Relaxed structures from a DFT study of gaseous pyridazine

They can include metastable forms and fragments. An ion may have rearranged or come apart. Learned potentials proposed many of the starting structures.

The neutral form of the molecule with SMILES c1ccnnc1 (4 C, 4 H and 2 N atoms, singlet), relaxed in ωB97X-D3(BJ):
10
pbc="F F F"
C -0.731 0.772 -0.02
C 0.639 0.841 -0.118
C 1.335 -0.364 -0.057
N 0.749 -1.545 0.087
N -0.57 -1.612 0.181
C -1.287 -0.497 0.13
H -1.36 1.654 -0.055
H 1.165 1.781 -0.237
H 2.418 -0.394 -0.127
H -2.36 -0.636 0.217

The cation of the molecule with SMILES c1ccnnc1 (4 C, 4 H and 2 N atoms, charge +1, doublet), relaxed in ωB97X-D3(BJ):
10
pbc="F F F"
C -0.739 0.734 -0.12
C 0.598 0.708 -0.49
C 1.368 -0.419 -0.201
N 0.717 -1.398 0.426
N -0.447 -1.375 0.748
C -1.291 -0.368 0.533
H -1.365 1.594 -0.329
H 1.059 1.547 -0.999
H 2.414 -0.558 -0.437
H -2.315 -0.466 0.869

The anion of the molecule with SMILES c1ccnnc1 (4 C, 4 H and 2 N atoms, charge -1, doublet), relaxed in ωB97X-D3(BJ):
10
pbc="F F F"
C -0.718 0.769 0.283
C 0.557 0.857 -0.376
C 1.21 -0.346 -0.579
N 0.781 -1.559 -0.231
N -0.465 -1.646 0.413
C -1.125 -0.508 0.627
H -1.334 1.634 0.504
H 0.996 1.795 -0.7
H 2.184 -0.35 -1.073
H -2.085 -0.646 1.132

The neutral form of the molecule with SMILES [c]1ccnnc1 (4 C, 3 H and 2 N atoms, doublet), relaxed in ωB97X-D3(BJ):
9
pbc="F F F"
C 0.459 1.157 -0.11
C -0.84 0.793 0.047
C -1.041 -0.591 0.142
N -0.054 -1.474 0.084
N 1.186 -1.073 -0.068
C 1.474 0.231 -0.168
H -1.671 1.488 0.097
H -2.036 -1.006 0.269
H 2.522 0.476 -0.292

The cation of the molecule with SMILES [c]1ccnnc1 (4 C, 3 H and 2 N atoms, charge +1, singlet), relaxed in ωB97X-D3(BJ):
9
pbc="F F F"
C 0.32 1.145 0.14
C -0.896 0.663 -0.214
C -0.987 -0.743 -0.303
N 0.132 -1.401 -0.028
N 1.176 -0.87 0.281
C 1.454 0.453 0.417
H -1.766 1.277 -0.423
H -1.883 -1.289 -0.572
H 2.449 0.766 0.703

The anion of the molecule with SMILES [c]1ccnnc1 (4 C, 3 H and 2 N atoms, charge -1, singlet), relaxed in ωB97X-D3(BJ):
9
pbc="F F F"
C 0.495 1.304 -0.116
C -0.793 0.782 0.043
C -1.023 -0.591 0.135
N -0.068 -1.511 0.083
N 1.185 -1.086 -0.068
C 1.418 0.225 -0.158
H -1.667 1.439 0.101
H -2.032 -0.993 0.259
H 2.485 0.43 -0.279
